Relaxed point defects in Sc4V6C9 (C2/m)

Each is one defect in a periodic cell, named by the atoms that it adds and removes. Nearby atoms may have rearranged, and its site needn't be the most stable one. Unless it was free, the lattice is the bulk crystal's, which may come from another functional.

One interstitial He atom (C27HeSc12V18), relaxed in r2SCAN with the lattice free:
58
Lattice="0 9.0917 0 -7.973 22.7293 0.1165 -10.5358 22.7293 8.5591" pbc="T T T"
He -7.953 25.759 0.123
Sc -6.369 18.241 0.471
Sc -6.433 21.213 0.461
Sc -6.369 24.185 0.471
C -4.901 13.618 0.869
C -4.931 16.668 0.862
C -4.901 19.717 0.869
V -3.51 9.084 1.378
V -3.524 12.122 1.366
V -3.51 15.16 1.378
C -10.107 27.277 1.934
C -10.11 30.305 1.93
C -10.107 33.333 1.934
V -8.763 25.759 2.53
V -8.732 28.79 2.481
V -8.732 31.82 2.481
C -7.35 21.213 2.61
C -7.353 24.249 2.606
C -7.353 27.269 2.606
Sc -5.715 16.668 3.019
Sc -5.708 19.701 3.026
Sc -5.708 22.726 3.026
C -12.027 31.823 3.504
C -12.029 34.851 3.51
C -12.027 37.88 3.504
V -10.702 30.305 3.918
V -10.726 33.321 3.915
V -10.726 36.382 3.915
C -9.234 22.727 4.344
C -9.234 25.759 4.344
C -9.234 28.792 4.344
V -7.743 18.198 4.774
V -7.767 21.213 4.771
V -7.743 24.229 4.774
C -6.44 16.668 5.178
C -6.442 19.696 5.185
C -6.442 22.731 5.185
Sc -12.761 31.817 5.663
Sc -12.754 34.851 5.669
Sc -12.761 37.885 5.663
C -11.116 27.269 6.083
C -11.119 30.305 6.079
C -11.116 33.341 6.083
V -9.737 22.729 6.208
V -9.706 25.759 6.159
V -9.737 28.79 6.208
C -8.362 18.186 6.755
C -8.359 21.213 6.759
C -8.362 24.241 6.755
V -14.945 39.397 7.323
V -14.959 42.435 7.311
V -14.959 45.45 7.311
C -13.538 34.851 7.827
C -13.568 37.9 7.82
C -13.568 40.893 7.82
Sc -12.036 30.305 8.228
Sc -12.1 33.277 8.218
Sc -12.1 36.425 8.218
